Relaxed structures: P6/mmm YCu5(0001) on P63/mmc BN(0001)

1 cell of YCu5(0001) on 4 of BN(0001), with [2-1-10] along [11-20]; the film is strained by +0.2% and +0.2% in the plane and +0.0% along its normal. The learned potential PET-MAD placed the film on the substrate, for up to three pairs of terminations. DFT then relaxed up to 6 Å on each side of the interface, with the rest of the substrate held and the rest of the film rigid, and the same atoms of each slab alone.

The interface (24 B, 15 Cu, 24 N and 3 Y atoms), relaxed in r2SCAN+rVV10:
66
Lattice="5.0046 0 0 -2.5023 4.3341 0 0 0 43.2" pbc="T T F"
N 1.268 0.723 7.151
N 3.77 0.723 7.151
B 0.017 1.445 7.151
B 2.519 1.445 7.151
N 0.016 2.89 7.151
N 2.519 2.89 7.151
B -1.234 3.612 7.151
B 1.268 3.612 7.151
B 1.242 0.713 10.474
B 3.744 0.713 10.474
N -0.01 1.436 10.474
N 2.493 1.436 10.474
B -0.01 2.88 10.474
B 2.493 2.88 10.474
N -1.261 3.603 10.474
N 1.241 3.603 10.474
N 1.251 0.722 13.842
N 3.753 0.722 13.842
B 0 1.445 13.842
B 2.502 1.445 13.842
N 0 2.889 13.842
N 2.502 2.889 13.842
B -1.251 3.612 13.842
B 1.251 3.612 13.842
B 1.251 0.722 17.078
B 3.753 0.722 17.078
N 0 1.445 17.078
N 2.502 1.445 17.078
B 0 2.889 17.078
B 2.502 2.889 17.078
N -1.251 3.612 17.078
N 1.251 3.612 17.078
N 1.267 0.708 20.301
N 3.769 0.709 20.301
B 0.016 1.431 20.302
B 2.518 1.431 20.302
N 0.016 2.876 20.301
N 2.518 2.876 20.302
B -1.235 3.598 20.302
B 1.267 3.598 20.301
B 1.272 0.703 23.528
B 3.778 0.702 23.528
N 0.022 1.424 23.503
N 2.525 1.423 23.525
B 0.022 2.866 23.528
B 2.525 2.869 23.54
N -1.228 3.591 23.525
N 1.274 3.591 23.527
Cu 2.526 1.422 26.429
Cu -1.228 3.588 26.429
Cu 1.275 3.588 26.423
Y 0.024 1.421 28.285
Cu 2.525 2.867 28.37
Cu 0.025 4.31 28.37
Cu 2.526 1.421 30.356
Cu -1.227 3.588 30.356
Cu 1.275 3.588 30.356
Y 0.023 1.421 32.31
Cu 2.527 2.866 32.361
Cu 0.023 4.311 32.361
Cu 2.526 1.421 34.359
Cu -1.227 3.588 34.359
Cu 1.275 3.59 34.358
Y 0.02 1.422 36.14
Cu 2.523 2.867 36.371
Cu 0.023 4.312 36.372

The strained slab of P6/mmm YCu5(0001) alone (15 Cu and 3 Y atoms), relaxed in r2SCAN+rVV10:
18
Lattice="5.0046 0 0 -2.5023 4.3341 0 0 0 23.04" pbc="T T F"
Cu 2.533 1.421 6.539
Cu -1.22 3.589 6.539
Cu 1.282 3.588 6.533
Y 0.031 1.422 8.348
Cu 2.534 2.865 8.489
Cu 0.029 4.312 8.49
Cu 2.534 1.422 10.47
Cu -1.22 3.589 10.47
Cu 1.282 3.589 10.468
Y 0.031 1.422 12.419
Cu 2.535 2.866 12.47
Cu 0.031 4.311 12.47
Cu 2.533 1.421 14.468
Cu -1.22 3.589 14.469
Cu 1.282 3.59 14.468
Y 0.028 1.422 16.249
Cu 2.531 2.868 16.48
Cu 0.031 4.312 16.481

The interface (24 B, 15 Cu, 24 N and 3 Y atoms), relaxed in r2SCAN+rVV10:
66
Lattice="5.0046 0 0 -2.5023 4.3341 0 0 0 43.2" pbc="T T F"
N 1.268 0.723 6.966
N 3.77 0.723 6.966
B 0.017 1.445 6.966
B 2.519 1.445 6.966
N 0.016 2.89 6.966
N 2.519 2.89 6.966
B -1.234 3.612 6.966
B 1.268 3.612 6.966
B 1.242 0.713 10.289
B 3.744 0.713 10.289
N -0.01 1.436 10.289
N 2.493 1.436 10.289
B -0.01 2.88 10.289
B 2.493 2.88 10.289
N -1.261 3.603 10.289
N 1.241 3.603 10.289
N 1.251 0.722 13.658
N 3.753 0.722 13.658
B 0 1.445 13.658
B 2.502 1.445 13.658
N 0 2.889 13.658
N 2.502 2.889 13.658
B -1.251 3.612 13.658
B 1.251 3.612 13.658
B 1.251 0.722 16.893
B 3.753 0.722 16.893
N 0 1.445 16.893
N 2.502 1.445 16.893
B 0 2.889 16.893
B 2.502 2.889 16.893
N -1.251 3.612 16.893
N 1.251 3.612 16.893
N 1.275 0.698 20.111
N 3.777 0.698 20.111
B 0.024 1.42 20.113
B 2.526 1.42 20.112
N 0.024 2.865 20.111
N 2.526 2.865 20.112
B -1.227 3.587 20.112
B 1.275 3.587 20.112
B 1.293 0.663 23.326
B 3.802 0.663 23.323
N 0.045 1.384 23.276
N 2.547 1.382 23.346
B 0.045 2.824 23.323
N -1.204 3.552 23.348
N 1.294 3.552 23.341
B 2.547 2.828 23.371
Cu 0.05 1.361 26.575
Cu 2.515 2.824 26.594
Y 0.03 4.259 26.698
Cu 1.283 2.092 28.573
Cu 3.788 2.091 28.562
Cu 2.536 4.261 28.573
Y 0.035 4.259 30.541
Cu 0.031 1.371 30.569
Cu 2.541 2.812 30.569
Cu 1.286 2.093 32.562
Cu 3.789 2.094 32.561
Cu 2.537 4.259 32.562
Cu 0.034 1.372 34.542
Cu 2.539 2.816 34.545
Y 0.035 4.26 34.611
Cu 1.284 2.092 36.484
Cu 3.786 2.094 36.486
Cu 2.534 4.262 36.484

The strained slab of P6/mmm YCu5(0001) alone (15 Cu and 3 Y atoms), relaxed in r2SCAN+rVV10:
18
Lattice="5.0046 0 0 -2.5023 4.3341 0 0 0 23.04" pbc="T T F"
Cu 0.067 1.349 6.566
Cu 2.535 2.813 6.566
Y 0.05 4.248 6.696
Cu -1.201 2.081 8.557
Cu 1.301 2.081 8.565
Cu -2.452 4.248 8.565
Cu 0.048 1.36 10.566
Cu 2.554 2.802 10.565
Y 0.05 4.248 10.551
Cu -1.2 2.082 12.559
Cu 1.301 2.081 12.559
Cu -2.452 4.247 12.559
Cu 0.049 1.361 14.54
Cu 2.554 2.805 14.542
Y 0.05 4.249 14.608
Cu -1.203 2.083 16.483
Cu 1.3 2.081 16.482
Cu -2.455 4.251 16.481
